Relaxed structures from a DFT study of a Si dangling bond (backed by two Si and one O) near the interface of HfO2 on Si(001)

They can include metastable forms and reference structures, such as a clean host or a free molecule. Learned potentials proposed many of the starting structures, and made any amorphous part.

A reaction's end (H5Hf39O90Si104, charge +1), relaxed in HSE06:
238
Lattice="10.8885 0 0 0 10.8885 0 -0.3885 -0.5417 31.6355" pbc="T T T"
O 1.326 9.34 0.174
O 1.194 4.132 0.283
Si 7.631 8.371 0.379
Si 0.163 10.473 0.409
Si 5.356 10.694 0.431
Si 2.411 3.064 0.546
Si 5.829 4.96 0.732
Si 10.878 5.177 0.661
Si 2.385 8.211 0.703
Si 7.44 3.169 0.751
Si 1.239 1.304 1.681
Si 9.322 9.466 1.687
Si 6.532 1.319 1.843
Si 9.307 4.014 1.923
Si 3.975 4.092 1.933
Si 6.695 6.784 1.894
Si 3.926 9.489 1.885
Si 1.141 6.732 1.98
Si 8.012 -0.036 3.105
Si 10.727 2.589 3.141
Si 2.55 0.005 3.176
Si 5.282 8.109 3.227
Si 10.62 8.138 3.197
Si 5.215 2.64 3.28
Si 2.588 5.427 3.276
Si 8.052 5.458 3.287
Si 9.355 1.287 4.532
Si 1.191 3.998 4.525
Si 1.154 9.507 4.51
Si 6.666 9.499 4.521
Si 3.874 1.3 4.627
Si 6.629 4.046 4.56
Si 3.914 6.79 4.621
Si 9.381 6.788 4.65
Si 5.291 -0.061 5.91
Si 10.697 -0.055 5.912
Si 2.523 2.678 5.946
Si 8.004 2.671 5.891
Si 5.271 5.396 5.94
Si 10.758 5.381 5.918
Si 2.515 8.152 5.908
Si 7.985 8.15 5.937
Si 1.161 1.311 7.276
Si 6.642 1.312 7.272
Si 3.902 4.036 7.3
Si 9.367 4.031 7.251
Si 1.203 6.755 7.292
Si 6.632 6.775 7.276
Si 3.908 9.481 7.259
Si 9.352 9.485 7.302
Si 2.548 -0.044 8.601
Si 5.276 2.665 8.639
Si 10.708 2.681 8.629
Si 8.012 5.405 8.594
Si 5.251 8.114 8.624
Si 10.71 8.109 8.644
Si 7.988 -0.045 8.655
Si 2.556 5.401 8.668
Si 3.885 1.3 9.984
Si 9.361 1.329 9.993
Si 1.177 4.024 10.01
Si 6.657 4.06 9.954
Si 9.352 6.732 9.998
Si 3.933 6.756 10.019
Si 1.212 9.479 9.969
Si 6.598 9.471 9.994
Si -0.134 -0.031 11.314
Si 8.015 2.727 11.321
Si 2.561 8.129 11.345
Si 7.94 8.065 11.326
Si 5.223 -0.06 11.354
Si 2.539 2.653 11.362
Si 5.302 5.374 11.353
Si 10.72 5.389 11.379
Si 6.577 1.404 12.597
Si 9.349 9.464 12.552
Si 3.928 4.008 12.692
Si 1.239 6.746 12.7
Si 1.196 1.299 12.762
Si 9.365 4.035 12.763
Si 6.622 6.71 12.773
Si 3.884 9.462 12.765
Si 7.976 0.008 13.77
Si 10.684 8.124 13.926
Si -0.118 2.706 14.131
Si 5.259 2.67 14.097
Si 2.639 5.385 14.066
Si 5.217 8.055 14.115
Si 2.543 -0.054 14.161
Si 7.997 5.354 14.162
Si 6.681 9.562 15.134
Si 9.253 1.281 15.24
Si 9.473 6.736 15.377
Si 1.121 9.392 15.392
Si 3.957 1.279 15.537
Si 6.572 4.028 15.549
Si 1.312 4.065 15.494
Si 3.913 6.693 15.604
Si 8.125 8.312 16.401
Si 10.336 10.579 16.523
Si 1.975 7.587 16.623
Si 5.544 -0.041 16.722
Si 7.66 2.27 16.65
Si 0.331 5.833 16.694
Si 2.912 2.935 16.87
Si 5.128 5.183 17.079
O 9.207 9.445 17.182
O 6.642 1.095 17.262
O 7.007 7.644 17.331
O 4.03 3.989 17.547
H 8.347 2.789 17.881
O 10.585 0.401 17.997
H 2.172 8.026 18.023
O 5.008 9.901 17.973
O -0.04 5.383 18.203
O 2.348 2.29 18.268
O 5.721 5.745 18.502
Hf 5.968 7.981 19.003
H 7.968 1.666 19.054
Hf 9.284 10.134 19.265
Hf 0.993 1.39 19.446
O 7.709 9.002 19.401
O 3.907 7.888 19.569
O 1.657 10.295 19.559
O 8.056 0.978 19.737
Hf 3.668 9.982 19.713
O 10.566 2.813 19.804
O 8.589 6.126 19.871
O 4.322 1.045 20
Hf 10.126 4.84 19.96
O 5.979 2.981 20.053
Hf 3.947 3.168 20.22
O 10.134 8.695 20.269
O 2.491 4.565 20.488
Hf 6.834 4.934 20.454
O 8.51 3.741 20.645
O 5.473 9.71 20.643
O 6.524 7.109 20.701
O 10.418 0.356 20.753
Hf 6.195 0.836 20.865
O 4.823 5.049 21.047
O 2.06 1.97 21.065
Hf 3.338 6.609 21.131
Hf 8.373 7.826 21.155
Hf 9.265 2.02 21.461
O 0.348 5.28 21.54
Hf 0.865 9.577 21.489
O 1.528 7.65 21.576
O 2.947 10.055 21.639
O 7.642 10.004 21.827
O 7.341 1.9 22.198
O 4.015 2.901 22.244
Hf 1.682 3.832 22.299
O 4.436 7.649 22.325
O 9.144 6.373 22.426
O 6.91 4.952 22.494
O -0.221 2.859 22.591
O 5.219 0.481 22.665
Hf 3.164 0.87 22.747
O 10.192 8.758 22.822
Hf 5.678 9.105 22.78
O 3.039 5.452 22.93
Hf 0.168 6.777 23.002
O 1.096 -0.205 23.245
Hf 5.019 4.558 23.23
O 7.422 8.006 23.174
O 9.278 0.789 23.404
O 2.041 2.281 23.686
Hf 8.623 9.787 23.689
Hf 7.856 6.021 24.03
Hf 0.233 1.5 24.134
Hf 6.789 1.51 24.134
O 0.878 5.065 24.064
O 1.641 7.755 24.339
O 5.955 3.253 24.389
O 6.703 10.372 24.396
O 3.311 -0.226 24.503
O 5.763 6.017 24.511
O 9.949 6.67 24.837
O 4.982 8.619 24.756
Hf 2.622 6.021 24.961
O 3.687 4.284 25.095
O 8.559 4.444 25.23
Hf 1.673 9.591 25.288
O 5.163 1.346 25.632
O 0.279 2.888 25.568
O 8.888 9.645 25.677
O 0.756 0.424 25.804
O 8.011 1.541 25.768
Hf 10.537 4.832 25.788
O 7.673 7.103 25.804
Hf 4.777 10.292 25.924
Hf 5.7 7.278 26.108
Hf 4.409 3.027 26.411
O 3.681 6.866 26.48
O 1.433 5.703 26.557
Hf 9.437 7.804 26.562
O 0.364 8.74 26.725
O 3.059 9.519 26.798
Hf 7.837 3.305 26.894
O 5.977 4.191 26.906
O 6.232 9.205 27.044
Hf 8.044 -0.126 27.32
Hf 0.517 1.851 27.388
O 2.547 2.717 27.356
O 9.815 3.424 27.374
O 9.91 6.025 27.511
O 9.848 0.523 27.867
O 4.519 0.317 27.963
O 7.137 1.699 28.036
Hf 2.393 6.701 28.139
O 6.15 6.74 28.105
O 8.928 8.934 28.195
O 1.455 0.241 28.561
O 3.72 5.293 28.665
Hf -0.049 9.746 28.705
O 4.773 2.952 28.768
O 7.851 4.334 28.755
Hf 3.139 9.953 28.844
Hf 5.883 4.895 28.9
Hf 10.144 4.666 29.036
O 1.651 8.488 28.998
O 0.572 3.01 29.096
O 6.949 -0.452 29.182
Hf 2.547 3.639 29.174
O 1.25 5.396 29.186
O 4.353 8.405 29.2
Hf 6.344 8.481 29.189
Hf 5.671 1.166 29.291
O 7.471 7.355 30.484
O 10.23 10.247 30.525
O 4.431 -0.063 30.634
O 2.792 2.437 30.751
O 5.368 4.843 30.806
H 7.253 2.288 30.902
O 9.805 5.127 30.922
H 2.649 6.997 31.181
O 6.074 9.002 31.567
